Relaxed point defects in HfW3Cl10 (C2/m)

Each is one defect in a periodic cell, named by the atoms that it adds and removes. Nearby atoms may have rearranged, and its site needn't be the most stable one. Unless it was free, the lattice is the bulk crystal's, which may come from another functional.

S in place of one Cl atom (Cl59Hf6SW18, charge -1), relaxed in r2SCAN+rVV10:
84
Lattice="-3.9071 0 10.8744 15.0745 0 -0.0021 7.5372 13.917 -0.0011" pbc="T T T"
Cl 3.576 4.666 0.426
Cl 11.112 9.253 0.424
Cl 18.584 13.908 0.361
Cl 1.425 1.799 1.235
Cl 8.941 2.856 1.225
Cl 16.474 11.057 1.225
Cl 8.96 12.118 1.233
Cl 8.961 6.423 1.263
Cl 16.496 7.49 1.266
Hf 2.845 -0.001 1.622
Hf 10.411 4.619 1.619
Hf 17.945 9.295 1.62
Cl 13.885 0.001 2.486
Cl 4.72 1.65 2.48
Cl 12.223 3.008 2.462
Cl 6.37 4.635 2.503
Cl 12.243 6.301 2.474
Cl 4.705 7.615 2.477
Cl 13.906 9.279 2.502
Cl 19.758 10.909 2.459
Cl 12.255 12.263 2.476
Cl 10.575 0 3.703
Cl 3.051 4.631 3.721
Cl 10.587 9.28 3.717
Cl 2.176 0 4.115
Cl 9.692 4.636 4.127
Cl 17.228 9.28 4.128
W 12.658 1.289 4.225
W 5.134 3.341 4.22
W 5.132 5.925 4.222
W 12.669 7.989 4.22
W 12.668 10.573 4.217
W 20.195 12.627 4.223
W -0.252 -0.001 4.794
Cl 7.242 2.139 4.816
Cl -0.298 2.499 4.776
W 7.298 4.634 4.801
Cl 14.774 6.783 4.818
Cl 7.236 7.132 4.818
W 14.833 9.282 4.8
Cl 7.239 11.417 4.773
Cl 14.774 11.777 4.813
W 11.413 -0.001 6.104
Cl 3.931 2.136 6.056
Cl 11.464 2.5 6.072
W 3.873 4.632 6.073
Cl 11.47 6.782 6.057
Cl 3.933 7.131 6.059
W 11.408 9.281 6.07
Cl 19 11.415 6.068
Cl 11.462 11.776 6.05
W -1.512 1.28 6.673
W 6.038 3.339 6.653
Cl 1.481 4.633 6.742
W 6.037 5.923 6.655
W 13.573 7.992 6.653
Cl 9.016 9.28 6.739
W 13.57 10.576 6.65
W 6.024 12.634 6.67
Cl 8.976 0 6.758
Cl 8.123 13.914 7.15
Cl 8.121 4.631 7.152
Cl 15.654 9.288 7.152
S 4.828 13.915 8.313
Cl 6.453 1.656 8.397
Cl -1.048 3.032 8.401
Cl 4.799 4.63 8.37
Cl 14.004 6.316 8.405
Cl 6.466 7.598 8.408
Cl 12.333 9.284 8.368
Cl 6.486 10.88 8.397
Cl 13.976 12.268 8.387
Hf 8.292 9.3 9.249
Hf 15.875 13.91 9.242
Hf 0.756 4.616 9.251
Cl 2.209 6.424 9.596
Cl 9.745 7.494 9.596
Cl 9.764 11.062 9.646
Cl 9.731 1.795 9.681
Cl 2.23 2.856 9.652
Cl 17.259 12.096 9.661
Cl 0.117 -0.001 10.503
Cl 7.601 4.658 10.451
Cl 15.133 9.253 10.451

S in place of one Cl atom (Cl59Hf6SW18, charge +1), loosely relaxed in r2SCAN+rVV10:
84
Lattice="-3.9071 0 10.8744 15.0745 0 -0.0021 7.5372 13.917 -0.0011" pbc="T T T"
Cl 11.33 -0.001 0.389
Cl 3.553 4.635 0.42
Cl 11.077 9.28 0.418
Cl 8.938 6.412 1.209
Cl 16.476 7.508 1.207
Cl 8.992 2.826 1.284
Cl 16.532 11.095 1.279
Cl 8.907 12.133 1.344
Cl 1.377 1.797 1.358
Hf 10.395 4.657 1.623
Hf 17.933 9.263 1.623
Hf 2.831 0.002 1.683
Cl 13.927 0.002 2.546
Cl 4.676 1.633 2.505
Cl 12.294 2.987 2.487
Cl 6.35 4.635 2.514
Cl 12.231 6.284 2.502
Cl 4.693 7.628 2.497
Cl 13.883 9.281 2.513
Cl 19.839 10.925 2.492
Cl 12.201 12.276 2.495
Cl 18.152 13.914 3.644
Cl 3.04 4.633 3.743
Cl 10.572 9.277 3.746
Cl 9.693 4.656 4.133
Cl 17.23 9.269 4.131
Cl 2.08 0.003 4.226
W 12.658 1.293 4.197
W 5.122 3.342 4.235
W 5.119 5.926 4.241
W 12.657 7.991 4.244
W 12.652 10.574 4.233
W 20.198 12.625 4.198
Cl 7.233 2.142 4.807
W 7.288 4.636 4.807
Cl 14.764 6.792 4.837
Cl 7.223 7.131 4.834
W 14.823 9.287 4.806
Cl 14.76 11.781 4.801
W -0.301 0.002 4.872
Cl -0.327 2.51 4.862
Cl 7.217 11.412 4.869
W 11.399 -0.001 6.037
Cl 11.457 2.523 6.006
Cl 18.997 11.392 6.004
Cl 3.936 2.131 6.082
W 3.869 4.627 6.095
Cl 11.47 6.793 6.095
Cl 3.929 7.124 6.089
W 11.403 9.29 6.097
Cl 11.462 11.785 6.077
Cl 9.008 -0.001 6.622
W -1.591 1.378 6.731
W 6.043 3.335 6.661
W 6.035 5.916 6.671
W 13.574 8.007 6.672
W 13.574 10.588 6.658
W 5.945 12.541 6.732
Cl 1.458 4.65 6.758
Cl 8.991 9.265 6.763
Cl 8.123 4.63 7.156
Cl 15.659 9.303 7.155
Cl 8.023 13.916 7.237
S -2.496 0.004 8.364
Cl 6.534 1.651 8.409
Cl -1.212 3.103 8.392
Cl 4.806 4.608 8.388
Cl 14.029 6.352 8.449
Cl 6.48 7.57 8.449
Cl 12.343 9.314 8.39
Cl 6.318 10.816 8.394
Cl 14.055 12.287 8.396
Hf 15.929 13.913 9.161
Hf 0.771 4.68 9.27
Hf 8.303 9.238 9.271
Cl 9.913 1.76 9.419
Cl 17.436 12.138 9.412
Cl 2.133 2.813 9.582
Cl 9.664 11.104 9.591
Cl 2.258 6.411 9.675
Cl 9.788 7.506 9.677
Cl -0.042 0.007 10.476
Cl 7.644 4.608 10.49
Cl 15.187 9.311 10.492

S in place of one Cl atom (Cl59Hf6SW18, atomic moments summing to 0.9 μB), loosely relaxed in r2SCAN+rVV10:
84
Lattice="-3.9071 0 10.8744 15.0745 0 -0.0021 7.5372 13.917 -0.0011" pbc="T T T"
Cl 3.552 4.631 0.429
Cl 11.084 9.286 0.43
Cl 18.764 13.914 0.384
Cl 8.953 6.405 1.226
Cl 16.487 7.515 1.223
Cl 1.391 1.803 1.334
Cl 8.975 2.829 1.262
Cl 16.513 11.091 1.261
Cl 8.923 12.126 1.324
Hf 10.408 4.632 1.626
Hf 17.944 9.288 1.624
Hf 2.832 0.003 1.673
Cl 13.914 0 2.521
Cl 4.695 1.64 2.501
Cl 12.27 3.001 2.48
Cl 6.357 4.636 2.514
Cl 12.234 6.294 2.493
Cl 4.69 7.618 2.489
Cl 13.892 9.28 2.513
Cl 19.811 10.912 2.482
Cl 12.223 12.269 2.492
Cl 3.042 4.633 3.74
Cl 10.577 9.276 3.741
Cl 18.147 13.915 3.666
Cl 9.691 4.649 4.132
Cl 17.226 9.274 4.13
Cl 2.136 0.001 4.197
W 12.667 1.29 4.211
W 5.125 3.343 4.234
W 5.123 5.926 4.239
W 12.662 7.99 4.241
W 12.657 10.573 4.231
W 20.206 12.625 4.211
W -0.27 0.001 4.839
Cl 7.234 2.141 4.815
Cl -0.305 2.505 4.817
W 7.29 4.635 4.809
Cl 14.768 6.789 4.837
Cl 7.227 7.133 4.834
W 14.826 9.286 4.808
Cl 7.235 11.414 4.819
Cl 14.763 11.781 4.809
Cl 11.462 2.513 6.028
Cl 19.002 11.404 6.028
W 11.412 -0.001 6.069
Cl 3.932 2.134 6.075
W 3.87 4.63 6.092
Cl 11.473 6.788 6.088
Cl 3.932 7.128 6.084
W 11.406 9.286 6.092
Cl 11.461 11.782 6.07
Cl 8.998 0.001 6.677
W -1.55 1.339 6.699
W 6.039 3.336 6.663
W 6.036 5.918 6.671
W 13.575 8.004 6.672
W 13.571 10.587 6.66
W 5.988 12.581 6.699
Cl 1.468 4.646 6.759
Cl 9.004 9.27 6.762
Cl 0.515 0.003 7.22
Cl 8.122 4.627 7.159
Cl 15.658 9.302 7.158
S -2.617 0.003 8.33
Cl 6.489 1.647 8.406
Cl -1.147 3.086 8.386
Cl 4.803 4.616 8.387
Cl 14.028 6.352 8.447
Cl 6.483 7.573 8.445
Cl 12.339 9.306 8.387
Cl 6.391 10.839 8.39
Cl 14.016 12.284 8.396
Hf 8.37 -0.001 9.192
Hf 0.755 4.639 9.267
Hf 8.289 9.28 9.269
Cl 9.822 1.793 9.517
Cl 17.352 12.115 9.507
Cl 2.164 2.813 9.609
Cl 9.698 11.104 9.615
Cl 2.236 6.394 9.665
Cl 9.768 7.524 9.667
Cl 0.012 0.005 10.503
Cl 7.633 4.622 10.477
Cl 15.169 9.298 10.476
